Relaxed structures from a DFT study of these cases:
- a Si dangling bond (backed by two Si and one O) near the interface of HfO2/SiO2 on Si(001)
- a Si dangling bond (backed by two Si and one O) with added Br near the interface of HfO2/SiO2 on Si(001)

They can include metastable forms and reference structures, such as a clean host or a free molecule. Learned potentials proposed many of the starting structures, and made any amorphous part.

A periodic cell (BrH3Hf33O130Si122), relaxed in r2SCAN:
289
Lattice="10.8885 0 0 0 10.8885 0 1.0762 -0.3654 37.9438" pbc="T T T"
O 2.862 2.724 0.126
O 8.326 8.107 0.181
Si 9.467 9.265 0.247
Si 4.039 3.851 0.272
Si 1.597 1.729 0.4
Si 2.009 7.042 0.358
Si 4.11 9.38 0.397
Si 7.517 1.794 0.549
Si 7.206 6.967 0.479
Si 9.188 3.573 0.585
Si 0.249 8.142 1.523
Si 2.833 0.044 1.591
Si 5.681 2.776 1.635
Si 8.49 0.015 1.696
Si 3.035 5.458 1.703
Si 5.639 8.19 1.724
Si 0.107 2.759 1.835
Si 8.314 5.378 1.777
Si 4.278 1.37 2.954
Si 9.792 6.787 2.976
Si 1.538 9.524 2.979
Si 7.041 9.566 3.027
Si 1.568 4.149 3.051
Si 6.935 4.096 3.141
Si 4.35 6.797 3.11
Si 9.791 1.287 3.176
Si 8.411 8.158 4.348
Si 5.636 0.019 4.362
Si 2.935 2.729 4.356
Si 8.356 2.697 4.423
Si 0.22 5.48 4.418
Si 2.92 8.181 4.368
Si 5.652 5.459 4.516
Si 0.264 10.828 4.474
Si 4.294 9.534 5.744
Si 1.615 1.362 5.77
Si 6.987 1.352 5.762
Si 4.258 4.071 5.782
Si 9.742 4.082 5.756
Si 1.575 6.832 5.759
Si 7.067 6.828 5.786
Si 9.742 9.487 5.776
Si 2.96 0.008 7.141
Si 8.366 -0.016 7.094
Si 0.222 2.717 7.114
Si 5.643 2.718 7.118
Si 8.402 5.439 7.144
Si 2.914 5.46 7.115
Si 0.213 8.142 7.139
Si 5.67 8.182 7.12
Si 9.724 1.346 8.454
Si 4.322 1.37 8.509
Si 1.569 4.103 8.477
Si 7.006 4.07 8.475
Si 4.298 6.8 8.469
Si 9.753 6.795 8.521
Si 1.581 9.507 8.472
Si 7.034 9.537 8.492
Si 11.064 -0.049 9.794
Si 8.352 2.692 9.83
Si 2.963 2.774 9.825
Si 5.653 5.436 9.833
Si 2.96 8.168 9.843
Si 5.697 0.014 9.858
Si 11.106 5.431 9.872
Si 8.378 8.165 9.864
Si 1.574 1.339 11.035
Si 9.69 4.064 11.176
Si 1.597 6.806 11.206
Si 6.987 6.803 11.198
Si 4.362 9.522 11.192
Si 7.034 1.349 11.275
Si 4.328 4.106 11.257
Si 9.723 9.523 11.253
Si 2.967 0.066 12.399
Si 11.063 2.601 12.382
Si 8.325 5.439 12.547
Si 5.687 2.729 12.643
Si 2.984 5.516 12.603
Si 5.693 8.168 12.623
Si 11.126 8.16 12.572
Si 8.343 -0.051 12.68
Si 1.555 3.969 13.63
Si 1.673 9.594 13.764
Si 4.29 1.312 13.911
Si 9.787 1.315 13.92
Si 9.707 6.808 13.891
Si 7.011 4.12 14.032
Si 4.255 6.946 14.063
Si 7.027 9.47 14.14
Si 10.92 5.117 14.898
Si 2.632 2.495 15.067
Si 0.55 0.173 15.17
Si 8.733 2.962 15.186
Si 5.141 10.429 15.224
Si 5.846 5.775 15.315
Si 3.315 8.839 15.251
Si 8.255 7.833 15.466
O 1.57 1.374 15.602
O 9.878 4.08 15.656
O 7.069 6.759 15.776
Br 1.546 6.21 16.152
O 3.055 3.292 16.415
O 8.193 2.196 16.524
H 5.429 -0.007 16.616
O 11.185 10.268 16.587
O 5.102 5.424 16.722
O 2.593 8.866 16.759
O 8.941 8.088 16.943
Si 1.288 9.424 17.579
O 6.461 3.559 17.868
Si 7.845 2.731 18.015
Si 2.584 3.37 17.964
O 10.04 5.916 18.013
O 1.043 3.909 18.116
Si 5.3 4.657 18.122
Si 9.813 7.513 18.201
O 11.241 8.276 18.243
O 9.201 3.491 18.516
O 2.712 1.895 18.592
O 3.81 4.227 18.63
Si 10.496 4.49 18.668
O 1.891 10.301 18.791
O 7.422 1.527 18.98
O 5.94 5.573 19.296
Si 2.064 0.81 19.581
O 9.017 7.761 19.626
O 0.583 1.385 19.948
O 6.676 10.094 19.994
O 10.721 4.751 20.237
Si 7.537 0.572 20.266
O 9.141 0.309 20.426
Si 6.375 5.207 20.815
O 2.94 0.619 20.918
Si 10.386 1.084 21.079
O 7.821 4.556 21.098
Si 9.197 8.016 21.222
Hf 5.993 8.828 21.322
O 5.271 4.177 21.449
O 6.369 6.685 21.508
O 10.358 8.986 21.591
O 7.089 1.226 21.665
O 3.246 5.785 21.673
Hf 9.71 4.495 21.845
O 10.009 2.451 21.94
O 4.138 8.261 21.892
O 9.319 6.608 22.081
O 7.853 8.59 22.052
O 2.837 3.173 22.195
Si 3.879 4.393 22.208
O 1.54 7.724 22.158
O 11.027 0.311 22.353
Si 3.004 7.213 22.377
O 5.39 10.304 22.587
Hf 3.142 1.065 22.828
Hf 0.682 9.262 23.132
O 11.287 4.849 23.158
Hf 7.577 6.663 23.332
O 2.574 9.979 23.306
Hf 6.572 0.875 23.551
O 4.903 1.993 23.601
O 1.573 1.841 23.756
O 6.463 5.037 23.824
O 3.832 4.633 23.864
Hf 10.421 1.565 23.981
O 8.395 2.006 24.027
O 8.852 4.891 23.958
O 5.875 7.643 24.04
O 3.338 7.235 24.053
Hf 4.431 9.217 24.129
Hf 1.836 3.857 24.186
Hf 10.422 6.058 24.744
O 11.453 7.853 24.667
O 10.622 10.62 24.743
O 8.72 7.475 24.792
O 6.21 10.171 24.902
Hf 7.494 3.634 25.019
Hf 5.035 5.953 24.99
O 3.708 0.371 25.062
O 10.986 3.108 25.271
O 1.372 5.508 25.48
O 6.572 1.694 25.566
Hf 4.538 2.228 25.741
O 2.709 3.035 25.91
O 5.582 4.04 25.935
Hf 2.15 7.343 26.013
O 3.71 8.8 26.034
O 6.692 6.295 26.33
O 3.754 6.05 26.513
O 8.591 9.789 26.53
O 9.777 6.015 26.616
Hf 6.807 -0.225 26.767
O 1.443 0.797 26.85
Hf 8.288 7.608 26.789
Hf 10.51 10.438 26.795
O 7.988 3.779 26.912
O 1.272 9.141 26.873
Hf 3.009 10.497 26.908
O 9.912 1.472 27.032
Hf 0.929 2.736 27.163
O 4.682 0.905 27.361
O 6.484 8.832 27.562
Hf 6.5 4.934 27.896
O 9.964 7.966 28.025
O 1.939 6.927 28.076
O 7.259 1.148 28.202
O 10.379 3.932 28.208
O 2.229 3.812 28.324
Hf 8.866 2.513 28.38
O 4.896 3.677 28.448
Hf 3.367 5.492 28.493
O 8.011 6.192 28.555
Hf 9.943 5.873 28.755
O 5.214 6.402 28.853
O 2.761 9.742 28.868
O 10.61 10.353 28.878
Hf 0.825 8.53 28.979
Hf 5.589 1.895 29.209
O 0.916 1.885 29.348
O 7.288 3.487 29.406
Hf 5.755 8.342 29.391
O 5.401 10.5 29.664
O 3.718 1.523 29.9
O 11.06 6.952 30.115
Hf 2.348 2.986 30.201
O 9.27 1.899 30.275
O 2.901 5.128 30.382
O 7.37 8.216 30.369
Hf 3.597 10.379 30.522
Hf 10.89 0.508 30.586
O 9.525 4.683 30.742
O 4.392 8.485 30.889
O 0.911 9.377 30.887
O 5.841 2.517 31.239
Hf 7.919 3.259 31.395
O 1.934 0.872 31.604
O 1.044 3.705 31.651
Si 7.699 8.417 31.938
Si 10.566 4.519 31.958
O 3.491 3.393 32.072
O 7.061 4.943 32.072
Hf 11.153 7.882 32.137
O 9.161 7.857 32.201
O 9.87 0.105 32.274
O 2.383 7.226 32.257
O 7.449 9.966 32.306
Si 4.82 2.61 32.512
Hf 2.503 5.199 32.457
O 7.797 1.72 32.627
O 11.224 5.829 32.623
O 3.197 9.849 32.698
O 6.49 7.604 32.757
Si 8.396 0.259 32.917
O 4.248 1.127 32.882
O 4.713 5.956 32.942
Si 2.734 0.487 32.991
Hf 4.043 7.965 32.957
O 9.749 3.603 33.061
Si 6.363 5.95 33.09
O 5.432 3.324 33.845
O 11.186 8.73 33.928
O 1.911 0.786 34.311
O 2.425 5.206 34.418
O 8.25 0.073 34.539
O 7.174 5.844 34.502
Si 9.97 3.446 34.722
O 3.401 7.626 34.814
O 11.495 2.891 35.063
O 9.245 7.473 35.236
O 3.475 2.547 35.323
O 8.774 2.519 35.252
O 9.627 4.921 35.276
Si 1.943 1.965 35.436
Si 5.102 2.803 35.371
Si 2.429 6.459 35.436
Si 10.743 8.144 35.356
O 6.186 1.573 35.518
Si 8.473 6.066 35.465
Si 7.799 1.248 35.552
O 11.81 6.986 35.727
O 5.432 3.81 36.612
O 10.797 9.229 36.596
O 1.853 1.272 36.899
O 2.858 5.885 36.898
O 8.149 0.781 37.049
O 7.853 5.995 36.965
H 5.836 9.585 37.129
H 10.75 3.635 37.201
O 4.106 7.878 37.866

A periodic cell (BrH3Hf33O130Si122), relaxed in HSE06:
289
Lattice="10.8885 0 0 0 10.8885 0 1.0762 -0.3654 37.9438" pbc="T T T"
O 2.864 2.709 0.157
O 8.328 8.098 0.213
Si 4.038 3.835 0.289
Si 9.469 9.253 0.264
Si 1.602 1.714 0.419
Si 2.01 7.04 0.369
Si 4.11 9.377 0.42
Si 7.206 6.962 0.496
Si 7.513 1.784 0.574
Si 9.181 3.558 0.617
Si 0.249 8.133 1.538
Si 2.833 0.037 1.614
Si 8.488 0.002 1.709
Si 5.678 2.766 1.656
Si 3.031 5.449 1.71
Si 5.638 8.181 1.74
Si 0.107 2.745 1.849
Si 8.31 5.371 1.795
Si 4.276 1.362 2.971
Si 9.791 6.778 2.986
Si 1.535 9.515 2.993
Si 7.04 9.557 3.039
Si 1.566 4.141 3.058
Si 4.348 6.786 3.119
Si 9.789 1.275 3.185
Si 6.931 4.089 3.154
Si 5.635 0.01 4.37
Si 2.932 2.723 4.363
Si 8.355 2.689 4.425
Si 0.218 5.47 4.423
Si 8.41 8.149 4.355
Si 2.918 8.172 4.373
Si 5.648 5.451 4.526
Si 0.261 10.818 4.484
Si 4.292 9.526 5.746
Si 6.986 1.345 5.764
Si 1.612 1.355 5.772
Si 4.254 4.063 5.787
Si 9.74 4.073 5.757
Si 1.572 6.824 5.76
Si 7.064 6.821 5.789
Si 9.739 9.478 5.78
Si 2.958 0.001 7.139
Si 8.364 -0.022 7.092
Si 0.219 2.711 7.112
Si 5.641 2.71 7.116
Si 8.4 5.431 7.142
Si 2.911 5.454 7.114
Si 0.211 8.133 7.138
Si 5.668 8.176 7.118
Si 9.721 1.34 8.448
Si 4.32 1.363 8.504
Si 1.566 4.096 8.471
Si 7.004 4.063 8.469
Si 4.295 6.793 8.463
Si 9.75 6.788 8.516
Si 1.579 9.499 8.465
Si 7.032 9.531 8.486
Si 11.061 -0.056 9.781
Si 5.695 0.008 9.85
Si 8.35 2.685 9.821
Si 2.961 2.769 9.815
Si 5.649 5.428 9.821
Si 2.959 8.163 9.833
Si 11.104 5.424 9.862
Si 8.374 8.159 9.853
Si 1.572 1.331 11.018
Si 4.325 4.1 11.244
Si 9.688 4.059 11.162
Si 1.595 6.8 11.192
Si 6.982 6.798 11.181
Si 4.361 9.515 11.181
Si 9.72 9.519 11.237
Si 7.032 1.343 11.263
Si 2.966 0.062 12.38
Si 11.06 2.592 12.362
Si 8.323 5.437 12.524
Si 11.123 8.156 12.549
Si 5.684 2.724 12.626
Si 2.983 5.513 12.584
Si 5.69 8.159 12.608
Si 8.34 -0.058 12.663
Si 1.555 3.963 13.603
Si 1.671 9.588 13.738
Si 4.287 1.307 13.89
Si 9.785 1.309 13.899
Si 9.7 6.808 13.864
Si 7.012 4.118 14.005
Si 4.254 6.936 14.047
Si 7.025 9.46 14.117
Si 10.915 5.115 14.858
Si 2.628 2.493 15.042
Si 0.551 0.169 15.14
Si 8.732 2.962 15.159
Si 3.313 8.829 15.219
Si 5.137 10.417 15.191
Si 5.854 5.769 15.295
Si 8.255 7.83 15.448
O 1.565 1.373 15.561
O 9.874 4.082 15.614
O 7.071 6.757 15.747
Br 1.538 6.209 16.103
O 3.04 3.284 16.395
O 8.191 2.206 16.499
H 5.427 -0.028 16.584
O 11.197 10.27 16.559
O 5.126 5.407 16.704
O 2.597 8.859 16.729
O 8.942 8.081 16.924
Si 1.298 9.426 17.549
Si 2.579 3.372 17.943
O 6.46 3.54 17.87
Si 7.854 2.728 17.994
O 10.054 5.926 18.006
O 1.046 3.927 18.103
Si 5.307 4.645 18.107
Si 9.821 7.52 18.182
O 11.247 8.284 18.211
O 9.202 3.503 18.482
O 2.693 1.903 18.579
O 3.813 4.22 18.6
Si 10.497 4.497 18.653
O 1.907 10.301 18.758
O 7.456 1.517 18.959
O 5.939 5.556 19.287
Si 2.058 0.805 19.559
O 9.039 7.774 19.612
O 0.57 1.353 19.931
O 6.67 10.098 19.977
O 10.704 4.737 20.224
Si 7.535 0.569 20.252
O 9.133 0.297 20.438
Si 6.365 5.203 20.809
O 2.931 0.627 20.897
Si 10.383 1.072 21.073
O 7.806 4.556 21.106
Si 9.197 8.009 21.212
Hf 5.988 8.823 21.297
O 5.258 4.184 21.447
O 6.355 6.682 21.496
O 7.075 1.226 21.644
O 10.347 8.973 21.618
O 3.238 5.793 21.679
Hf 9.701 4.491 21.837
O 10.012 2.442 21.927
O 4.143 8.262 21.891
O 7.844 8.573 22.025
O 9.309 6.598 22.062
O 2.833 3.184 22.198
Si 3.872 4.403 22.211
O 1.547 7.737 22.159
O 11.027 0.307 22.348
Si 3.006 7.222 22.38
O 5.413 10.284 22.582
Hf 3.125 1.07 22.808
Hf 0.687 9.266 23.136
O 11.267 4.839 23.159
Hf 7.569 6.66 23.318
O 2.584 9.988 23.296
Hf 6.57 0.876 23.533
O 4.887 1.972 23.585
O 1.566 1.851 23.739
O 6.46 5.039 23.832
O 3.829 4.638 23.863
O 8.843 4.894 23.949
Hf 10.422 1.572 23.968
O 8.391 2.011 24.018
O 5.874 7.636 24.045
O 3.34 7.244 24.052
Hf 4.437 9.22 24.127
Hf 1.831 3.862 24.188
Hf 10.414 6.062 24.736
O 11.45 7.857 24.667
O 10.627 10.636 24.743
O 8.713 7.462 24.783
O 6.208 10.183 24.9
Hf 7.488 3.638 25.023
Hf 5.036 5.95 24.997
O 3.701 0.368 25.07
O 10.99 3.099 25.271
O 6.563 1.703 25.541
O 1.364 5.515 25.466
Hf 4.53 2.219 25.721
O 2.704 3.035 25.901
O 5.576 4.038 25.939
Hf 2.148 7.345 26.014
O 3.701 8.805 26.028
O 6.688 6.295 26.338
O 3.746 6.055 26.514
O 8.598 9.789 26.526
O 9.773 6.02 26.611
Hf 6.816 -0.221 26.761
Hf 8.29 7.604 26.785
Hf 10.518 10.449 26.795
O 1.447 0.797 26.862
O 7.976 3.778 26.918
O 1.273 9.145 26.878
Hf 3.011 10.497 26.915
O 9.92 1.478 27.047
Hf 0.928 2.734 27.167
O 4.683 0.918 27.355
O 6.496 8.845 27.568
Hf 6.501 4.94 27.904
O 9.967 7.956 28.024
O 1.935 6.926 28.072
O 7.253 1.159 28.19
O 10.376 3.936 28.209
O 2.232 3.809 28.326
Hf 8.863 2.519 28.385
O 4.901 3.696 28.471
Hf 3.368 5.492 28.496
O 8.015 6.196 28.553
Hf 9.947 5.88 28.75
O 5.208 6.417 28.852
O 2.765 9.739 28.876
O 10.614 10.349 28.874
Hf 0.824 8.531 28.979
Hf 5.588 1.899 29.209
O 0.916 1.889 29.364
O 7.29 3.485 29.417
Hf 5.762 8.354 29.396
O 5.396 10.504 29.656
O 3.722 1.527 29.905
O 11.057 6.955 30.114
Hf 2.351 2.991 30.207
O 9.261 1.888 30.272
O 2.891 5.124 30.38
O 7.37 8.232 30.383
Hf 3.6 10.385 30.528
Hf 10.887 0.504 30.586
O 9.537 4.66 30.769
O 4.408 8.502 30.902
O 0.9 9.374 30.886
O 5.85 2.504 31.251
Hf 7.923 3.255 31.405
O 1.937 0.862 31.609
O 1.062 3.702 31.67
Si 7.711 8.423 31.947
Si 10.582 4.508 31.98
O 3.51 3.404 32.065
O 7.069 4.934 32.096
Hf 11.159 7.878 32.142
O 9.171 7.862 32.199
O 9.877 0.109 32.279
O 2.399 7.228 32.263
O 7.464 9.967 32.328
Si 4.824 2.608 32.517
Hf 2.516 5.203 32.462
O 7.817 1.722 32.639
O 11.242 5.827 32.619
O 3.206 9.853 32.703
O 6.51 7.603 32.766
Si 8.411 0.261 32.931
O 4.241 1.13 32.882
Si 2.734 0.485 32.997
O 4.733 5.968 32.954
Hf 4.056 7.969 32.965
O 9.783 3.601 33.095
Si 6.38 5.954 33.104
O 5.425 3.31 33.858
O 11.183 8.717 33.938
O 1.914 0.788 34.317
O 2.441 5.22 34.421
O 7.188 5.85 34.517
O 8.267 0.075 34.552
Si 9.99 3.44 34.752
O 3.419 7.633 34.822
O 11.512 2.885 35.103
O 3.486 2.524 35.345
O 8.799 2.506 35.272
O 9.629 4.909 35.307
O 9.262 7.459 35.256
Si 5.11 2.785 35.384
Si 2.448 6.468 35.441
Si 10.754 8.136 35.37
O 6.204 1.569 35.521
Si 1.955 1.948 35.458
Si 8.482 6.06 35.486
Si 7.816 1.245 35.567
O 11.832 6.992 35.735
O 5.434 3.783 36.632
O 10.8 9.213 36.615
O 1.871 1.247 36.914
O 2.873 5.896 36.903
O 7.856 5.997 36.981
O 8.15 0.786 37.068
H 10.733 3.612 37.228
H 5.833 9.582 37.153
O 4.101 7.881 37.896
